Relaxed point defects in SrCaGe (Pnma)

Each is one defect in a periodic cell, named by the atoms that it adds and removes. Nearby atoms may have rearranged, and its site needn't be the most stable one. Unless it was free, the lattice is the bulk crystal's, which may come from another functional.

One Ge vacancy (Ca16Ge15Sr16, charge +1, atomic moments summing to 0.2 μB), relaxed in r2SCAN:
47
Lattice="-8.1225 0 9.1098 -8.1225 0 -9.1098 -8.1225 -9.899 0" pbc="T T T"
Ca -13.37 -6.173 -8.429
Sr -16.05 -8.664 -7.504
Sr -12.001 -3.66 -6.203
Ge -14.345 -6.184 -5.519
Ge -6.227 -1.239 -5.518
Ca -9.291 -1.228 -5.261
Ca -15.016 -8.662 -3.896
Ca -15.048 -3.711 -3.887
Ca -6.916 -3.718 -3.886
Ge -10.006 -3.704 -3.603
Ge -18.063 -8.67 -3.548
Sr -12.293 -6.075 -3.008
Sr -4.168 -1.345 -3.015
Sr -12.366 -1.232 -2.925
Sr -16.527 -6.071 -1.691
Sr -8.399 -1.346 -1.692
Sr -8.302 -6.179 -1.615
Ge -22.181 -8.659 -0.957
Ge -14.063 -3.768 -0.964
Ge -5.952 -3.644 -0.942
Ca -19.085 -8.663 -0.668
Ca -11.007 -3.738 -0.663
Ca -10.992 -8.661 -0.645
Ca -13.37 -6.272 0.712
Ca -13.365 -1.248 0.685
Ca -5.255 -1.154 0.708
Ge -18.408 -6.19 0.946
Ge -10.275 -1.25 0.943
Ge -10.302 -6.201 0.955
Ge -2.185 -1.236 0.954
Sr -16.052 -3.748 1.614
Sr -7.928 -3.682 1.624
Sr -16.058 -8.664 1.67
Sr -20.134 -8.65 2.925
Sr -12.007 -3.764 2.912
Sr -11.985 -8.664 3.006
Ge -14.375 -6.193 3.612
Ge -6.258 -1.221 3.602
Ca -9.3 -6.201 3.85
Ca -17.439 -6.182 3.865
Ca -9.325 -1.242 3.864
Ca -15.078 -8.667 5.258
Ge -18.182 -8.669 5.531
Ge -10.012 -3.735 5.514
Sr -12.369 -6.208 6.188
Sr -8.306 -1.241 7.496
Ca -11.02 -3.685 8.446

One Ge vacancy (Ca16Ge15Sr16, charge +3, atomic moments summing to 0.2 μB), loosely relaxed in r2SCAN:
47
Lattice="-8.1225 0 9.1098 -8.1225 0 -9.1098 -8.1225 -9.899 0" pbc="T T T"
Ca -13.373 -6.175 -8.426
Sr -16.017 -8.668 -7.483
Sr -11.981 -3.701 -6.17
Ge -14.337 -6.172 -5.515
Ge -6.214 -1.236 -5.518
Ca -9.283 -1.231 -5.258
Ca -15.014 -8.657 -3.979
Ca -15.042 -3.711 -3.91
Ca -6.907 -3.717 -3.912
Ge -9.997 -3.699 -3.595
Ge -18.014 -8.662 -3.525
Sr -12.244 -6.031 -3.025
Sr -4.128 -1.389 -3.023
Sr -12.37 -1.235 -2.936
Sr -16.589 -6.017 -1.705
Sr -8.459 -1.408 -1.702
Sr -8.281 -6.136 -1.616
Ge -22.209 -8.658 -0.965
Ge -14.077 -3.77 -0.983
Ge -5.961 -3.644 -0.965
Ca -19.124 -8.667 -0.678
Ca -10.743 -8.659 -0.692
Ca -11.009 -3.728 -0.659
Ca -13.366 -1.252 0.686
Ca -13.365 -6.125 0.757
Ca -5.251 -1.297 0.764
Ge -18.407 -6.197 0.949
Ge -10.346 -6.23 0.957
Ge -10.283 -1.246 0.951
Ge -2.226 -1.205 0.96
Sr -16.081 -3.745 1.617
Sr -7.946 -3.677 1.617
Sr -16.218 -8.669 1.726
Sr -20.153 -8.652 2.923
Sr -11.985 -3.725 2.942
Sr -11.955 -8.66 3.042
Ge -14.37 -6.217 3.583
Ge -6.258 -1.196 3.58
Ca -9.289 -6.194 3.85
Ca -17.452 -6.164 3.876
Ca -9.34 -1.269 3.877
Ca -15.1 -8.664 5.262
Ge -18.203 -8.673 5.504
Ge -10.009 -3.738 5.521
Sr -12.372 -6.205 6.186
Sr -8.284 -1.293 7.493
Ca -11.023 -3.692 8.453

One interstitial Ge atom (Ca16Ge17Sr16, charge +2), loosely relaxed in r2SCAN:
49
Lattice="-8.1225 0 9.1098 -8.1225 0 -9.1098 -8.1225 -9.899 0" pbc="T T T"
Ca -13.291 -6.098 -8.471
Ge -7.933 -1.235 -7.749
Sr -15.986 -8.164 -7.471
Sr -12.011 -3.747 -6.105
Ge -6.435 -1.228 -5.632
Ge -14.339 -6.169 -5.525
Ca -9.435 -1.234 -5.082
Ca -15.103 -8.636 -3.884
Ca -15.054 -3.715 -3.888
Ca -6.977 -3.733 -3.881
Ge -18.133 -8.612 -3.577
Ge -10.001 -3.764 -3.563
Sr -4.272 -1.239 -2.991
Sr -12.363 -6.24 -2.941
Sr -12.377 -1.242 -2.937
Sr -16.421 -6.225 -1.655
Sr -8.305 -6.148 -1.644
Sr -8.292 -1.239 -1.568
Ge -14.01 -8.722 -0.997
Ge -22.16 -8.562 -0.977
Ge -14.053 -3.766 -0.999
Ge -5.883 -3.646 -1.004
Ca -19.101 -8.651 -0.708
Ca -10.917 -8.667 -0.712
Ca -10.989 -3.71 -0.703
Ca -13.303 -6.265 0.627
Ca -13.35 -1.227 0.567
Ca -5.266 -1.243 0.715
Ge -10.298 -6.171 0.947
Ge -18.404 -6.207 0.961
Ge -10.304 -1.24 0.964
Ge -2.245 -1.249 1.121
Sr -16.045 -8.687 1.619
Sr -15.971 -4.196 1.637
Sr -7.929 -3.679 1.612
Sr -20.1 -8.641 2.845
Sr -11.973 -3.723 2.831
Sr -12.021 -8.619 2.99
Ge -14.353 -6.21 3.575
Ge -6.224 -1.233 3.607
Ca -17.486 -6.247 3.924
Ca -9.372 -6.12 3.922
Ca -9.3 -1.234 3.867
Ca -15.049 -8.658 5.24
Ge -18.159 -8.706 5.504
Ge -10.047 -3.676 5.491
Sr -12.375 -6.154 6.158
Sr -8.208 -1.247 7.46
Ca -10.914 -3.721 8.395

One interstitial Ge atom (Ca16Ge17Sr16, charge +4), loosely relaxed in r2SCAN:
49
Lattice="-8.1225 0 9.1098 -8.1225 0 -9.1098 -8.1225 -9.899 0" pbc="T T T"
Ca -13.467 -6.188 -8.433
Sr -16.05 -8.74 -7.401
Sr -12.056 -3.716 -6.199
Ge -14.421 -6.109 -5.528
Ge -6.267 -1.153 -5.431
Ca -9.339 -1.176 -5.214
Ca -14.967 -8.48 -3.886
Ca -6.957 -3.719 -3.886
Ca -15.117 -3.724 -3.844
Ge -9.98 -3.732 -3.849
Ge -18.151 -8.63 -3.558
Sr -4.269 -1.196 -2.917
Sr -12.253 -1.471 -2.761
Sr -12.22 -5.968 -2.745
Sr -8.168 -6.623 -1.795
Sr -8.147 -0.788 -1.773
Sr -16.533 -6.248 -1.59
Ca -9.245 -3.691 -1.094
Ge -22.245 -8.732 -0.897
Ge -14.115 -8.598 -0.894
Ge -14.175 -3.71 -0.898
Ge -6.135 -3.705 -0.948
Ca -19.247 -8.678 -0.671
Ca -11.121 -8.656 -0.675
Ge -11.872 -3.721 0.044
Ge -10.485 -5.84 0.719
Ca -5.336 -1.253 0.685
Ca -13.53 -6.215 0.804
Ge -10.49 -1.607 0.762
Ca -13.522 -1.233 0.806
Ge -18.495 -6.239 0.965
Ge -2.241 -1.206 0.977
Sr -16.051 -8.612 1.712
Sr -16.287 -3.71 1.75
Sr -7.838 -3.721 1.852
Sr -12.111 -8.794 3.016
Sr -20.217 -8.529 3.02
Sr -12.12 -3.723 3.172
Ge -6.293 -1.325 3.591
Ge -14.389 -6.28 3.681
Ca -17.465 -6.259 3.882
Ca -9.419 -6.179 3.895
Ca -9.422 -1.281 3.902
Ca -14.984 -8.862 5.225
Ge -18.149 -8.722 5.543
Ge -10.027 -3.733 5.584
Sr -12.404 -6.252 6.205
Sr -8.405 -1.207 7.514
Ca -11.102 -3.719 8.428

One interstitial Ge atom (Ca16Ge17Sr16, charge -2), relaxed in r2SCAN:
49
Lattice="-8.1225 0 9.1098 -8.1225 0 -9.1098 -8.1225 -9.899 0" pbc="T T T"
Ca -13.31 -6.19 -8.391
Sr -15.97 -8.647 -7.413
Sr -11.991 -3.56 -6.261
Ge -14.379 -6.179 -5.537
Ge -6.223 -1.222 -5.527
Ca -9.266 -1.222 -5.236
Ca -14.957 -3.732 -3.889
Ca -6.822 -3.664 -3.886
Ge -18.236 -8.664 -3.69
Ca -15.153 -8.641 -3.73
Ge -9.956 -3.665 -3.571
Sr -12.221 -6.134 -3.101
Sr -4.085 -1.275 -3.059
Sr -12.268 -1.188 -2.892
Ge -13.133 -8.645 -1.641
Sr -8.159 -6.092 -1.631
Sr -16.486 -5.986 -1.577
Sr -8.352 -1.403 -1.578
Ge -22.107 -8.635 -0.921
Ge -14.042 -3.712 -0.95
Ge -5.913 -3.665 -0.942
Ca -10.51 -8.644 -0.77
Ca -18.691 -8.649 -0.622
Ge -15.345 -8.637 -0.572
Ca -11.023 -3.778 -0.647
Ca -13.438 -6.442 0.475
Ca -5.312 -0.942 0.483
Ca -13.314 -1.202 0.709
Ge -10.221 -6.186 0.978
Ge -10.349 -1.356 1.037
Ge -2.081 -1.219 0.974
Ge -18.465 -6.053 1.057
Sr -15.986 -3.716 1.642
Sr -7.86 -3.683 1.64
Sr -16.279 -8.654 2.087
Sr -11.951 -8.643 2.838
Sr -11.998 -3.819 2.85
Sr -20.197 -8.662 3.072
Ge -14.275 -6.147 3.621
Ge -6.167 -1.245 3.609
Ca -9.283 -6.175 3.876
Ca -17.36 -6.071 3.906
Ca -9.265 -1.327 3.901
Ca -14.879 -8.653 5.289
Ge -17.883 -8.647 5.348
Ge -9.959 -3.734 5.551
Sr -12.28 -6.225 6.224
Sr -8.166 -1.308 7.486
Ca -11.02 -3.626 8.477

One interstitial Ge atom (Ca16Ge17Sr16, charge +3, atomic moments summing to 0.4 μB), relaxed in r2SCAN:
49
Lattice="-8.1225 0 9.1098 -8.1225 0 -9.1098 -8.1225 -9.899 0" pbc="T T T"
Ca -13.465 -6.194 -8.437
Sr -16.052 -8.737 -7.402
Sr -12.062 -3.717 -6.203
Ge -14.424 -6.117 -5.544
Ge -6.276 -1.15 -5.418
Ca -9.351 -1.176 -5.215
Ca -14.963 -8.471 -3.883
Ca -15.121 -3.726 -3.867
Ge -9.974 -3.735 -3.869
Ca -6.954 -3.715 -3.889
Ge -18.149 -8.627 -3.564
Sr -4.262 -1.205 -2.916
Sr -12.225 -5.917 -2.719
Sr -12.241 -1.528 -2.722
Sr -8.159 -6.621 -1.8
Sr -8.146 -0.799 -1.784
Sr -16.52 -6.225 -1.58
Ca -9.299 -3.703 -1.087
Ge -6.141 -3.704 -0.951
Ge -22.244 -8.747 -0.893
Ge -14.114 -8.583 -0.885
Ge -14.24 -3.715 -0.908
Ca -19.242 -8.688 -0.68
Ca -11.113 -8.647 -0.681
Ge -11.89 -3.723 0.004
Ge -10.457 -5.874 0.739
Ca -5.339 -1.246 0.682
Ca -13.512 -6.193 0.827
Ge -10.458 -1.572 0.774
Ca -13.512 -1.252 0.826
Ge -18.507 -6.242 0.962
Ge -2.254 -1.206 0.975
Sr -16.055 -8.613 1.715
Sr -16.276 -3.713 1.752
Sr -7.853 -3.721 1.835
Sr -12.103 -8.793 3.026
Sr -20.222 -8.534 3.018
Sr -12.087 -3.716 3.136
Ge -6.3 -1.318 3.575
Ge -14.397 -6.277 3.693
Ca -17.475 -6.264 3.882
Ca -9.415 -6.176 3.902
Ca -9.414 -1.28 3.907
Ca -14.975 -8.867 5.227
Ge -18.144 -8.722 5.538
Ge -10.023 -3.729 5.595
Sr -12.385 -6.242 6.198
Sr -8.396 -1.218 7.525
Ca -11.113 -3.719 8.43

One interstitial Ge atom (Ca16Ge17Sr16, charge -1, atomic moments summing to 0.4 μB), loosely relaxed in r2SCAN:
49
Lattice="-8.1225 0 9.1098 -8.1225 0 -9.1098 -8.1225 -9.899 0" pbc="T T T"
Ca -13.313 -6.181 -8.397
Sr -15.966 -8.646 -7.429
Sr -11.985 -3.578 -6.246
Ge -14.349 -6.185 -5.521
Ge -6.215 -1.224 -5.528
Ca -9.265 -1.228 -5.247
Ca -14.943 -3.719 -3.895
Ca -6.82 -3.676 -3.895
Ca -15.099 -8.661 -3.806
Ge -18.169 -8.661 -3.649
Ge -9.963 -3.67 -3.571
Sr -12.218 -6.131 -3.057
Sr -4.087 -1.298 -3.051
Sr -12.276 -1.187 -2.884
Sr -8.162 -6.085 -1.628
Sr -16.5 -5.943 -1.595
Sr -8.358 -1.427 -1.606
Ge -13.184 -8.657 -1.529
Ge -14.04 -3.707 -0.957
Ge -22.096 -8.64 -0.919
Ge -5.916 -3.665 -0.949
Ca -10.524 -8.634 -0.771
Ca -18.722 -8.65 -0.604
Ge -15.393 -8.609 -0.612
Ca -11.019 -3.77 -0.641
Ca -13.438 -6.391 0.493
Ca -5.32 -1.018 0.526
Ca -13.305 -1.217 0.707
Ge -10.222 -6.189 0.977
Ge -10.329 -1.35 1.037
Ge -2.112 -1.201 0.965
Ge -18.462 -6.054 1.053
Sr -15.991 -3.721 1.63
Sr -7.878 -3.69 1.631
Sr -16.268 -8.64 2.082
Sr -11.923 -8.638 2.859
Sr -11.982 -3.825 2.857
Sr -20.156 -8.651 2.99
Ge -14.282 -6.163 3.607
Ge -6.165 -1.222 3.597
Ca -9.264 -6.18 3.871
Ca -17.377 -6.068 3.904
Ca -9.268 -1.322 3.896
Ca -14.907 -8.652 5.299
Ge -17.925 -8.645 5.358
Ge -9.955 -3.732 5.544
Sr -12.284 -6.222 6.233
Sr -8.171 -1.31 7.488
Ca -11.02 -3.63 8.481

One interstitial Sr atom (Ca16Ge16Sr17, charge +2), relaxed in r2SCAN:
49
Lattice="-8.1225 0 9.1098 -8.1225 0 -9.1098 -8.1225 -9.899 0" pbc="T T T"
Ca -13.341 -6.235 -8.512
Sr -16.031 -8.656 -7.559
Sr -12.043 -3.738 -6.34
Ge -14.354 -6.236 -5.633
Ge -6.199 -1.337 -5.47
Ca -9.394 -1.234 -5.378
Ca -15.088 -8.658 -3.986
Ca -14.922 -3.737 -3.965
Ca -7.513 -3.735 -3.896
Ge -10.288 -3.747 -3.812
Ge -18.096 -8.74 -3.661
Sr -12.365 -6.231 -3.028
Sr -12.366 -1.243 -3.019
Sr -4.169 -0.779 -2.839
Sr -8.21 -6.319 -1.695
Sr -16.382 -6.182 -1.689
Sr -8.207 -1.148 -1.691
Ge -5.944 -3.718 -1.102
Ge -22.162 -8.725 -1.034
Ge -14.028 -8.633 -1.025
Ge -14.012 -3.729 -0.994
Ca -10.89 -3.73 -0.945
Ca -19.01 -8.781 -0.671
Ca -10.882 -8.592 -0.671
Ca -13.386 -6.199 0.615
Ca -13.399 -1.265 0.609
Ca -5.215 -1.24 0.612
Ge -18.405 -6.243 0.84
Ge -2.16 -1.243 0.842
Ge -10.226 -6.166 0.854
Ge -10.225 -1.311 0.853
Sr -16.027 -8.702 1.547
Sr -7.876 -3.734 1.539
Sr -16.021 -3.74 1.552
Sr -11.701 -3.725 2.312
Sr -12.003 -8.664 2.847
Sr -20.134 -8.701 2.854
Ge -6.225 -1.226 3.49
Ge -14.315 -6.114 3.63
Ca -17.515 -6.241 3.733
Ca -9.316 -6.195 3.803
Ca -9.311 -1.27 3.809
Ca -15.079 -8.706 5.125
Sr -12.821 -3.735 5.177
Ge -9.861 -3.744 5.431
Ge -18.098 -8.648 5.451
Sr -12.264 -6.697 6.263
Sr -8.264 -1.278 7.411
Ca -10.929 -3.732 8.347

One interstitial Ca atom (Ca17Ge16Sr16, charge +2), relaxed in r2SCAN:
49
Lattice="-8.1225 0 9.1098 -8.1225 0 -9.1098 -8.1225 -9.899 0" pbc="T T T"
Ca -13.328 -6.164 -8.444
Sr -16.117 -8.177 -7.311
Sr -12.031 -3.707 -6.151
Ge -6.256 -1.219 -5.597
Ge -14.378 -6.141 -5.484
Ca -9.362 -1.234 -5.223
Ca -15.084 -8.649 -3.861
Ca -15.019 -3.705 -3.852
Ca -6.959 -3.722 -3.873
Ge -18.137 -8.635 -3.615
Ge -10.016 -3.753 -3.617
Sr -4.286 -1.236 -2.955
Sr -12.369 -6.237 -2.918
Sr -12.385 -1.24 -2.918
Sr -8.254 -1.236 -1.668
Sr -16.417 -6.179 -1.616
Sr -8.291 -6.188 -1.61
Ge -14.046 -8.634 -0.981
Ge -5.925 -3.73 -0.988
Ge -22.27 -8.776 -0.786
Ge -14.155 -3.572 -0.795
Ca -10.949 -8.666 -0.653
Ca -19.039 -8.639 -0.726
Ca -10.923 -3.739 -0.727
Ca -13.335 -6.206 0.662
Ca -12.841 -1.24 0.702
Ca -5.319 -1.238 0.683
Ca -15.626 -1.22 0.816
Ge -10.045 -1.249 0.858
Ge -18.438 -6.247 0.978
Ge -10.32 -6.142 0.985
Ge -2.238 -1.25 0.962
Sr -16.039 -8.66 1.622
Sr -7.917 -3.715 1.623
Sr -16.138 -4.183 1.781
Sr -20.194 -8.584 2.934
Sr -12.071 -3.782 2.934
Sr -12.03 -8.655 2.953
Ge -14.37 -6.22 3.617
Ge -6.252 -1.228 3.643
Ca -9.37 -1.237 3.731
Ca -17.516 -6.292 3.963
Ca -9.405 -6.081 3.968
Ca -15.017 -8.663 5.262
Ge -18.177 -8.72 5.501
Ge -10.054 -3.663 5.505
Sr -12.376 -6.142 6.19
Sr -8.519 -1.242 7.036
Ca -10.956 -3.706 8.449

Ge in place of one Sr atom (Ca16Ge17Sr15, charge -2), relaxed in r2SCAN:
48
Lattice="-8.1225 0 9.1098 -8.1225 0 -9.1098 -8.1225 -9.899 0" pbc="T T T"
Ca -13.42 -6.307 -8.353
Sr -12.012 -3.613 -6.163
Ca -9.074 -0.854 -5.529
Ge -14.196 -6.022 -5.387
Ge -6.071 -1.398 -5.395
Ca -14.888 -8.667 -4.004
Ca -6.957 -3.824 -3.757
Ca -15.089 -3.605 -3.754
Ge -9.989 -3.589 -3.634
Ge -18.042 -8.66 -3.505
Sr -12.259 -1.159 -2.953
Sr -12.342 -5.995 -2.9
Sr -4.207 -1.43 -2.906
Sr -16.44 -6.248 -1.764
Sr -8.328 -1.188 -1.765
Sr -8.249 -6.587 -1.347
Ge -21.923 -8.659 -1.162
Ge -14.188 -8.656 -0.985
Ca -11.205 -8.667 -0.876
Ge -5.92 -3.779 -0.863
Ge -14.043 -3.632 -0.869
Ca -10.912 -3.697 -0.686
Ca -19.023 -8.663 -0.621
Ca -13.514 -6.204 0.648
Ca -5.391 -1.222 0.659
Ca -13.406 -1.118 0.765
Ge -10.504 -6.263 0.929
Ge -2.37 -1.164 0.913
Ge -18.384 -6.17 1.005
Ge -10.249 -1.269 0.986
Ge -9.053 -8.649 1.169
Sr -16.096 -8.662 1.663
Sr -16.02 -3.748 1.702
Sr -7.901 -3.684 1.706
Sr -11.985 -8.655 2.923
Sr -12.01 -3.81 2.945
Sr -20.07 -8.649 3.007
Ca -9.075 -6.566 3.594
Ge -14.39 -6.195 3.571
Ge -6.264 -1.224 3.582
Ca -17.452 -6.142 3.95
Ca -9.343 -1.279 3.95
Ca -14.991 -8.659 5.174
Ge -18.09 -8.67 5.51
Ge -10.001 -3.846 5.466
Sr -12.253 -6.277 6.149
Sr -8.246 -0.831 7.762
Ca -10.92 -3.728 8.431

Ge in place of one Sr atom (Ca16Ge17Sr15, charge -4), loosely relaxed in r2SCAN:
48
Lattice="-8.1225 0 9.1098 -8.1225 0 -9.1098 -8.1225 -9.899 0" pbc="T T T"
Ca -13.857 -6.555 -8.273
Ca -8.798 -0.274 -6.155
Sr -11.991 -3.72 -6.14
Ge -6.019 -1.315 -5.399
Ge -14.105 -6.033 -5.213
Ca -14.831 -8.652 -3.891
Ca -6.958 -3.77 -3.847
Ca -15.028 -3.614 -3.734
Ge -17.993 -8.672 -3.583
Ge -9.985 -3.76 -3.546
Sr -12.159 -1.153 -3.131
Sr -4.126 -1.375 -2.802
Sr -12.284 -6.117 -2.734
Sr -8.336 -1.246 -1.872
Sr -16.423 -6.238 -1.727
Sr -8.316 -6.33 -1.566
Ge -21.898 -8.782 -1.241
Ge -14.099 -8.701 -0.923
Ge -6.011 -3.869 -0.931
Ge -14.139 -3.646 -0.808
Ca -19.023 -8.685 -0.656
Ca -11.052 -3.595 -0.699
Ca -10.981 -8.691 -0.531
Ca -13.599 -6.193 0.706
Ca -5.367 -1.346 0.681
Ca -13.37 -1.156 0.726
Ge -2.441 -1.518 0.887
Ge -18.372 -6.297 1.041
Ge -10.634 -6.02 0.952
Ge -10.233 -1.246 0.981
Ge -8.663 -7.709 1.091
Sr -16.086 -8.761 1.636
Sr -8.025 -3.844 1.584
Sr -16.198 -3.711 1.712
Sr -11.942 -8.574 2.858
Sr -20.039 -8.669 3.008
Sr -12.027 -3.794 2.952
Ge -14.416 -6.233 3.634
Ge -6.266 -1.25 3.575
Ca -9.029 -6.412 3.71
Ca -17.47 -6.228 3.955
Ca -9.33 -1.336 3.954
Ca -15.039 -8.732 5.196
Ge -10.002 -3.865 5.499
Ge -18.122 -8.751 5.599
Sr -12.326 -6.33 6.167
Sr -8.273 -0.873 7.831
Ca -11.076 -3.945 8.449

Ge in place of one Sr atom (Ca16Ge17Sr15, charge -3, atomic moments summing to 0.4 μB), relaxed in r2SCAN:
48
Lattice="-8.1225 0 9.1098 -8.1225 0 -9.1098 -8.1225 -9.899 0" pbc="T T T"
Ca -13.698 -6.461 -8.329
Ca -8.766 -0.237 -6.186
Sr -11.956 -3.698 -6.148
Ge -6.035 -1.312 -5.405
Ge -14.147 -6.078 -5.282
Ca -14.891 -8.657 -3.876
Ca -6.977 -3.74 -3.864
Ca -15 -3.661 -3.781
Ge -18.034 -8.683 -3.574
Ge -10.009 -3.794 -3.534
Sr -12.177 -1.178 -3.101
Sr -12.289 -6.196 -2.769
Sr -4.15 -1.323 -2.804
Sr -8.361 -1.267 -1.844
Sr -16.426 -6.23 -1.659
Sr -8.266 -6.273 -1.583
Ge -21.992 -8.775 -1.212
Ge -5.99 -3.83 -0.959
Ge -14.059 -8.69 -0.92
Ge -14.147 -3.694 -0.824
Ca -19.07 -8.697 -0.664
Ca -11.07 -3.619 -0.698
Ca -10.877 -8.694 -0.501
Ca -13.545 -6.213 0.729
Ca -5.35 -1.334 0.675
Ca -13.427 -1.162 0.714
Ge -2.378 -1.47 0.853
Ge -18.432 -6.291 1.029
Ge -10.589 -6.046 0.997
Ge -10.263 -1.259 0.97
Ge -8.457 -7.501 1.232
Sr -16.098 -8.755 1.624
Sr -7.987 -3.881 1.578
Sr -16.189 -3.728 1.734
Sr -12.007 -8.615 2.903
Sr -20.069 -8.707 3.003
Sr -12.034 -3.758 2.966
Ge -14.43 -6.225 3.634
Ge -6.255 -1.254 3.58
Ca -17.493 -6.253 3.947
Ca -9.138 -6.337 3.855
Ca -9.326 -1.331 3.913
Ca -15.079 -8.732 5.205
Ge -9.981 -3.824 5.521
Ge -18.132 -8.758 5.599
Sr -12.362 -6.308 6.169
Sr -8.276 -1.145 7.642
Ca -11.074 -3.912 8.434

Ge in place of one Ca atom (Ca15Ge17Sr16, charge -2), loosely relaxed in r2SCAN:
48
Lattice="-8.1225 0 9.1098 -8.1225 0 -9.1098 -8.1225 -9.899 0" pbc="T T T"
Ca -13.355 -6.119 -8.478
Sr -16.021 -8.663 -7.539
Sr -11.925 -3.693 -6.15
Ge -14.273 -6.188 -5.596
Ge -6.179 -1.214 -5.62
Ca -9.19 -0.99 -5.209
Ge -15.038 -8.643 -4.539
Ca -6.897 -3.661 -3.864
Ca -15.037 -3.76 -3.844
Ge -9.926 -3.62 -3.649
Ge -18.463 -8.683 -3.467
Sr -12.335 -1.237 -2.965
Sr -12.609 -6.577 -2.935
Sr -4.53 -0.82 -2.946
Sr -16.332 -6.538 -1.754
Sr -8.252 -0.937 -1.728
Sr -8.291 -6.162 -1.642
Ge -14.068 -3.752 -0.964
Ge -5.95 -3.667 -0.977
Ge -22.241 -8.658 -0.92
Ca -10.97 -3.747 -0.781
Ca -19.22 -8.667 -0.595
Ge -13.958 -8.659 -0.599
Ca -10.929 -8.66 -0.551
Ca -13.351 -1.304 0.628
Ca -13.364 -6.136 0.754
Ca -5.245 -1.297 0.751
Ge -18.399 -6.176 0.934
Ge -10.258 -6.154 0.995
Ge -10.283 -1.267 0.951
Ge -2.142 -1.287 0.993
Sr -16.131 -3.722 1.625
Sr -8.002 -3.71 1.633
Sr -16.073 -8.664 1.724
Sr -20.154 -8.664 2.941
Sr -12.106 -8.663 2.935
Sr -11.918 -3.728 2.954
Ge -6.285 -1.269 3.648
Ge -14.407 -6.167 3.66
Ca -9.18 -6.452 3.907
Ca -17.482 -6.171 3.918
Ca -9.365 -1.266 3.925
Ca -15.009 -8.668 5.296
Ge -9.934 -3.834 5.447
Ge -18.129 -8.672 5.555
Sr -12.332 -6.205 6.151
Sr -8.307 -1.262 7.47
Ca -10.97 -3.681 8.311

Ge in place of one Ca atom (Ca15Ge17Sr16, charge -4), loosely relaxed in r2SCAN:
48
Lattice="-8.1225 0 9.1098 -8.1225 0 -9.1098 -8.1225 -9.899 0" pbc="T T T"
Ca -13.335 -6.086 -8.454
Sr -15.922 -8.676 -7.376
Sr -11.939 -3.662 -6.125
Ge -14.296 -5.896 -5.719
Ca -9.146 -0.987 -5.138
Ge -14.873 -9.387 -4.367
Ca -15.004 -3.706 -3.87
Ca -6.939 -3.637 -3.878
Ge -9.934 -3.595 -3.658
Ge -18.577 -8.598 -3.496
Sr -12.859 -6.859 -3.078
Sr -12.319 -1.189 -2.991
Sr -4.492 -1.026 -2.944
Sr -16.408 -6.376 -1.652
Sr -8.218 -0.88 -1.703
Sr -8.287 -6.191 -1.612
Ge -14.089 -3.784 -0.982
Ge -5.921 -3.664 -1.007
Ge -22.254 -8.638 -0.876
Ca -10.981 -3.815 -0.847
Ge -13.979 -8.651 -0.554
Ca -10.933 -8.651 -0.552
Ca -19.222 -8.622 -0.602
Ca -13.292 -1.334 0.513
Ca -13.367 -6.121 0.75
Ca -5.261 -1.287 0.773
Ge -18.386 -6.135 0.937
Ge -10.262 -1.271 0.911
Ge -10.241 -6.162 1.023
Ge -2.152 -1.255 1.014
Sr -7.969 -3.716 1.634
Sr -16.105 -3.696 1.678
Sr -16.079 -8.637 1.769
Sr -12.101 -8.613 2.931
Sr -11.914 -3.736 2.929
Sr -20.389 -8.768 2.99
Ge -14.21 -1.532 3.279
Ge -14.469 -6.175 3.647
Ge -6.296 -1.182 3.665
Ca -17.562 -6.187 3.944
Ca -9.36 -1.246 3.902
Ca -9.104 -6.423 3.965
Ca -14.976 -8.634 5.307
Ge -9.929 -3.79 5.476
Ge -18.146 -8.691 5.56
Sr -12.365 -6.11 6.134
Sr -8.306 -1.223 7.51
Ca -10.959 -3.649 8.36

Ge in place of one Ca atom (Ca15Ge17Sr16, charge +1, atomic moments summing to 0.4 μB), loosely relaxed in r2SCAN:
48
Lattice="-8.1225 0 9.1098 -8.1225 0 -9.1098 -8.1225 -9.899 0" pbc="T T T"
Ca -13.38 -6.186 -8.452
Sr -16.04 -8.67 -7.453
Sr -11.956 -3.71 -6.174
Ge -6.302 -1.058 -5.469
Ge -14.427 -6.349 -5.438
Ca -9.296 -1.239 -5.258
Ge -15.164 -8.653 -4.045
Ca -6.95 -3.712 -3.852
Ca -15.074 -3.71 -3.844
Ge -17.972 -8.669 -3.611
Ge -9.998 -3.714 -3.627
Sr -12.449 -6.369 -2.913
Sr -12.343 -1.301 -2.919
Sr -4.332 -1.066 -2.927
Sr -16.337 -6.336 -1.735
Sr -8.232 -1.095 -1.74
Sr -8.305 -6.19 -1.63
Ge -22.155 -8.657 -0.987
Ge -14.039 -8.663 -0.972
Ge -14.07 -3.725 -0.953
Ge -5.949 -3.708 -0.965
Ca -10.976 -3.735 -0.731
Ca -19.114 -8.66 -0.624
Ca -10.921 -8.667 -0.634
Ca -13.363 -6.168 0.7
Ca -5.244 -1.271 0.701
Ca -13.38 -1.239 0.652
Ge -18.42 -6.188 0.946
Ge -10.298 -1.253 0.941
Ge -10.286 -6.194 0.973
Ge -2.17 -1.257 0.976
Sr -16.133 -3.775 1.58
Sr -8.016 -3.661 1.574
Sr -16.084 -8.67 1.652
Sr -12.004 -8.662 2.936
Sr -11.958 -3.708 2.931
Sr -20.206 -8.663 3.007
Ge -14.349 -6.169 3.621
Ge -6.214 -1.253 3.61
Ca -17.454 -6.206 3.89
Ca -9.304 -6.187 3.856
Ca -9.335 -1.229 3.888
Ca -15.052 -8.668 5.237
Ge -18.125 -8.675 5.536
Ge -10.004 -3.726 5.481
Sr -12.35 -6.131 6.195
Sr -8.314 -1.238 7.487
Ca -10.975 -3.699 8.379
